Relaxed crystal structures

CsPd5AlTe2 (P4/mmm), relaxed in r2SCAN+rVV10:
{"group": "P4/mmm", "cell": {"a": 4.14, "c": 11.566}, "sites": [["Al", "1a", 0, 0, 0], ["Pd", "1c", 0.5, 0.5, 0], ["Pd", "4i", 0, 0.5, 0.1475], ["Te", "2h", 0.5, 0.5, 0.2911], ["Cs", "1b", 0, 0, 0.5]]}

CsScPd5Te2 (P4/mmm), relaxed in r2SCAN+rVV10:
{"group": "P4/mmm", "cell": {"a": 4.13, "c": 11.874}, "sites": [["Sc", "1a", 0, 0, 0], ["Pd", "1c", 0.5, 0.5, 0], ["Pd", "4i", 0, 0.5, 0.1562], ["Te", "2h", 0.5, 0.5, 0.2956], ["Cs", "1b", 0, 0, 0.5]]}

NaPd3TeCl (I4/mmm), relaxed in r2SCAN+rVV10:
{"group": "I4/mmm", "cell": {"a": 3.944, "c": 32.988}, "sites": [["Pd", "2a", 0, 0, 0], ["Pd", "2b", 0, 0, 0.5], ["Pd", "8g", 0, 0.5, 0.0595], ["Te", "4e", 0, 0, 0.1105], ["Na", "4e", 0, 0, 0.2112], ["Cl", "4e", 0, 0, 0.2944]]}

LiPd4SiI3 (P4/mmm), relaxed in r2SCAN+rVV10:
{"group": "P4/mmm", "cell": {"a": 4.005, "c": 13.018}, "sites": [["Si", "1a", 0, 0, 0], ["Pd", "4i", 0, 0.5, 0.1064], ["I", "2h", 0.5, 0.5, 0.2572], ["Li", "1d", 0.5, 0.5, 0.5], ["I", "1b", 0, 0, 0.5]]}

CsPd5TlTe2 (P4/mmm), relaxed in r2SCAN+rVV10:
{"group": "P4/mmm", "cell": {"a": 4.261, "c": 11.42}, "sites": [["Tl", "1a", 0, 0, 0], ["Pd", "1c", 0.5, 0.5, 0], ["Pd", "4i", 0, 0.5, 0.1619], ["Te", "2h", 0.5, 0.5, 0.2968], ["Cs", "1b", 0, 0, 0.5]]}

RbPd5TlTe2 (P4/mmm), relaxed in r2SCAN:
{"group": "P4/mmm", "cell": {"a": 4.278, "c": 11.208}, "sites": [["Tl", "1a", 0, 0, 0], ["Pd", "1c", 0.5, 0.5, 0], ["Pd", "4i", 0, 0.5, 0.1659], ["Te", "2h", 0.5, 0.5, 0.3039], ["Rb", "1b", 0, 0, 0.5]]}

CsPd5AuI2 (P4/mmm), relaxed in r2SCAN:
{"group": "P4/mmm", "cell": {"a": 4.287, "c": 11.568}, "sites": [["Au", "1a", 0, 0, 0], ["Pd", "1c", 0.5, 0.5, 0], ["Pd", "4i", 0, 0.5, 0.1505], ["I", "2h", 0.5, 0.5, 0.3018], ["Cs", "1b", 0, 0, 0.5]]}

CsPd5GaTe2 (P4/mmm), relaxed in r2SCAN+rVV10:
{"group": "P4/mmm", "cell": {"a": 4.175, "c": 11.423}, "sites": [["Ga", "1a", 0, 0, 0], ["Pd", "1c", 0.5, 0.5, 0], ["Pd", "4i", 0, 0.5, 0.1483], ["Te", "2h", 0.5, 0.5, 0.2912], ["Cs", "1b", 0, 0, 0.5]]}

CsPd5TlTe2 (P-6m2), relaxed in r2SCAN+rVV10:
{"group": "P-6m2", "cell": {"a": 4.601, "c": 11.129}, "sites": [["Tl", "1c", "1/3", "2/3", 0], ["Pd", "1e", "2/3", "1/3", 0], ["Pd", "2g", 0, 0, 0.1339], ["Pd", "2h", "1/3", "2/3", 0.2417], ["Te", "2i", "2/3", "1/3", 0.2514], ["Cs", "1b", 0, 0, 0.5]]}

CsPd5TlTe2 (P4/mmm), relaxed in r2SCAN+rVV10:
{"group": "P4/mmm", "cell": {"a": 4.184, "c": 11.845}, "sites": [["Tl", "1a", 0, 0, 0], ["Pd", "1c", 0.5, 0.5, 0], ["Pd", "4i", 0, 0.5, 0.1644], ["Te", "2g", 0, 0, 0.3005], ["Cs", "1d", 0.5, 0.5, 0.5]]}
